Relaxed structures: I4/mcm Fe2B(101) on P63/mmc YSF(10-10)

4 cells of Fe2B(101) on 1 of YSF(10-10), with [1-1-1] along [1-210]; the film is strained by +3.7% and −3.4% in the plane and −0.2% along its normal. The learned potential PET-MAD placed the film on the substrate, for up to three pairs of terminations. DFT then relaxed up to 6 Å on each side of the interface, with the rest of the substrate held and the rest of the film rigid, and the same atoms of each slab alone.

The interface (28 B, 24 F, 56 Fe, 24 S and 24 Y atoms), relaxed in r2SCAN+rVV10:
156
Lattice="4.0266 0 0 0 16.708 0 0 0 46.08" pbc="T T F"
F 2.008 4.375 6.65
S 0.001 1.467 7.207
S 0.004 6.968 7.511
Y 4.019 4.144 7.56
Y 2.014 0.692 8.73
Y 2.016 8.198 8.71
F 2.014 12.564 8.759
F 2.017 3.252 8.911
S 0.004 15.524 9.636
F 0.003 4.552 9.725
S 0 9.873 9.735
Y 4.026 12.713 9.893
Y 2.012 4.185 11.015
S 2.015 6.934 11.053
F 2.017 13.079 11.105
S 2.013 1.499 11.282
F 4.025 4.122 12.086
Y 0.002 8.441 12.127
F 0.002 12.199 12.101
Y 0.001 16.642 12.14
F 2.013 4.177 13.322
S 2.013 9.796 13.322
Y 2.013 12.531 13.322
S 2.013 15.266 13.322
S 0 1.442 14.484
Y 0 4.177 14.484
S 0 6.912 14.484
F 0 12.531 14.484
Y 2.013 0 15.647
F 2.013 4.177 15.647
Y 2.013 8.354 15.647
F 2.013 12.531 15.647
F 0 4.177 16.809
S 0 9.796 16.809
Y 0 12.531 16.809
S 0 15.266 16.809
S 2.013 1.442 17.971
Y 2.013 4.177 17.971
S 2.013 6.912 17.971
F 2.013 12.531 17.971
Y 0 0 19.134
F 0 4.177 19.134
Y 0 8.354 19.134
F 0 12.531 19.134
F 2.013 4.177 20.296
S 2.013 9.796 20.296
Y 2.013 12.531 20.296
S 2.013 15.266 20.296
S 0 1.442 21.459
Y 0 4.177 21.459
S 0 6.912 21.459
F 0 12.531 21.459
F 2.018 12.856 22.636
Y 2.035 0.041 22.658
F 1.997 3.758 22.653
Y 1.986 8.349 22.68
F 4.005 4.59 23.657
Y 0.011 12.576 23.712
S 0.031 15.368 23.82
S 3.989 9.751 23.894
F 2.044 12.002 24.845
Y 2.008 4.147 24.86
S 1.868 6.847 24.989
S 2.123 1.439 25.075
F 0.063 13.278 25.802
F 4.026 4.024 25.972
Y 0.146 0.024 26.249
Y 3.838 8.2 26.23
Y 1.979 12.529 26.979
S 2.162 15.223 27.284
S 1.793 9.489 27.42
F 3.972 11.595 27.369
Fe 2.077 3.716 29.169
Fe 1.111 7.949 29.157
Fe 2.984 16.337 29.167
Fe 0.024 12.039 29.304
Fe 1.038 14.629 29.497
B 0.934 0.118 29.574
Fe 0.007 2.085 29.558
B 0.065 4.213 29.555
Fe 3.12 6.246 29.555
B 3.151 8.35 29.632
Fe 2.043 10.38 29.612
B 2.037 12.538 29.623
Fe 2.03 1.508 30.714
Fe 1.081 5.666 30.703
Fe 3.034 14.037 30.731
Fe 0.04 9.835 30.779
B 0.982 3.414 31.019
B 0.046 7.569 31.035
B 1.939 15.975 30.975
B 2.993 11.763 31.06
Fe 3.004 3.985 31.336
Fe 2.04 8.147 31.346
Fe 3.965 16.504 31.347
Fe 0.989 12.34 31.378
Fe 0.012 2.014 32.363
Fe 3.057 6.184 32.367
Fe 2.037 10.355 32.381
Fe 1.032 14.559 32.355
B 2.029 2.569 32.659
B 1.043 6.744 32.657
B 0.027 10.923 32.696
B 3.054 15.086 32.695
Fe 2.022 0.345 32.904
Fe 1.03 4.53 32.905
Fe 0.033 8.69 32.932
Fe 3.036 12.888 32.926
Fe 3.053 3.942 34.02
Fe 2.052 8.117 34.026
Fe 1.038 12.303 34.03
Fe 0.025 16.48 34.022
B 3.045 1.716 34.279
B 2.039 5.894 34.279
B 1.032 10.07 34.279
B 0.025 14.248 34.279
Fe 1.036 2.268 34.548
Fe 0.029 6.445 34.548
Fe 3.049 10.622 34.548
Fe 2.042 14.799 34.548
Fe 2.057 0.311 35.632
Fe 1.051 4.488 35.632
Fe 0.044 8.665 35.632
Fe 3.064 12.842 35.632
B 0.048 0.863 35.901
B 3.068 5.04 35.901
B 2.061 9.216 35.901
B 1.054 13.393 35.901
Fe 3.073 2.809 36.17
Fe 2.067 6.986 36.17
Fe 1.06 11.163 36.17
Fe 0.053 15.34 36.17
Fe 1.071 2.239 37.254
Fe 0.064 6.416 37.254
Fe 3.084 10.593 37.254
Fe 2.078 14.77 37.254
B 1.077 0.009 37.523
B 0.07 4.186 37.523
B 3.09 8.363 37.523
B 2.083 12.54 37.523
Fe 3.094 0.56 37.792
Fe 2.087 4.737 37.792
Fe 1.08 8.914 37.792
Fe 0.074 13.091 37.792
Fe 3.109 2.78 38.875
Fe 2.102 6.957 38.875
Fe 1.095 11.134 38.875
Fe 0.089 15.311 38.875
B 1.099 3.332 39.145
B 0.092 7.509 39.145
B 3.112 11.686 39.145
B 2.106 15.863 39.145
Fe 1.105 1.101 39.414
Fe 0.098 5.278 39.414
Fe 3.118 9.455 39.414
Fe 2.112 13.632 39.414

The strained slab of I4/mcm Fe2B(101) alone (28 B and 56 Fe atoms), relaxed in r2SCAN+rVV10:
84
Lattice="4.0266 0 0 0 16.708 0 0 0 24" pbc="T T F"
Fe 2.089 3.74 6.907
Fe 1.082 7.917 6.907
Fe 0.075 12.094 6.907
Fe 3.095 16.271 6.907
B 1.091 0.057 7.286
Fe 0.055 2.089 7.313
B 0.084 4.234 7.286
Fe 3.075 6.266 7.313
B 3.104 8.411 7.286
Fe 2.069 10.443 7.313
B 2.098 12.588 7.286
Fe 1.062 14.62 7.313
Fe 2.072 1.521 8.447
Fe 1.065 5.698 8.447
Fe 0.059 9.875 8.447
Fe 3.079 14.052 8.447
B 1.009 3.442 8.75
B 0.002 7.619 8.75
B 3.022 11.796 8.75
B 2.016 15.973 8.75
Fe 3.027 3.997 9.066
Fe 2.02 8.174 9.066
Fe 1.013 12.351 9.066
Fe 0.007 16.528 9.066
Fe 0.048 2.027 10.092
Fe 3.068 6.204 10.092
Fe 2.061 10.381 10.092
Fe 1.054 14.558 10.092
B 2.063 2.584 10.388
B 1.056 6.761 10.388
B 0.049 10.938 10.388
B 3.069 15.115 10.388
Fe 2.061 0.366 10.635
Fe 1.055 4.543 10.636
Fe 0.048 8.72 10.636
Fe 3.068 12.897 10.635
Fe 3.083 3.957 11.743
Fe 2.076 8.134 11.743
Fe 1.07 12.311 11.743
Fe 0.063 16.488 11.743
B 3.082 1.73 12
B 2.075 5.907 12
B 1.069 10.084 12
B 0.062 14.261 12
Fe 1.072 2.281 12.269
Fe 0.066 6.459 12.269
Fe 3.086 10.636 12.269
Fe 2.079 14.812 12.269
Fe 2.094 0.325 13.353
Fe 1.087 4.502 13.353
Fe 0.081 8.679 13.353
Fe 3.1 12.856 13.353
B 0.084 0.876 13.622
B 3.104 5.053 13.622
B 2.098 9.23 13.622
B 1.091 13.407 13.622
Fe 3.11 2.823 13.891
Fe 2.103 7 13.891
Fe 1.097 11.177 13.891
Fe 0.09 15.354 13.891
Fe 1.107 2.252 14.974
Fe 0.101 6.429 14.974
Fe 3.121 10.606 14.974
Fe 2.114 14.783 14.974
B 1.113 0.022 15.243
B 0.107 4.199 15.243
B 3.127 8.376 15.243
B 2.12 12.553 15.243
Fe 3.13 0.574 15.513
Fe 2.124 4.75 15.513
Fe 1.117 8.928 15.513
Fe 0.11 13.105 15.513
Fe 3.145 2.794 16.596
Fe 2.139 6.971 16.596
Fe 1.132 11.148 16.596
Fe 0.125 15.325 16.596
B 1.136 3.345 16.865
B 0.129 7.522 16.865
B 3.149 11.699 16.865
B 2.142 15.876 16.865
Fe 1.141 1.115 17.134
Fe 0.135 5.292 17.134
Fe 3.155 9.469 17.134
Fe 2.148 13.646 17.134
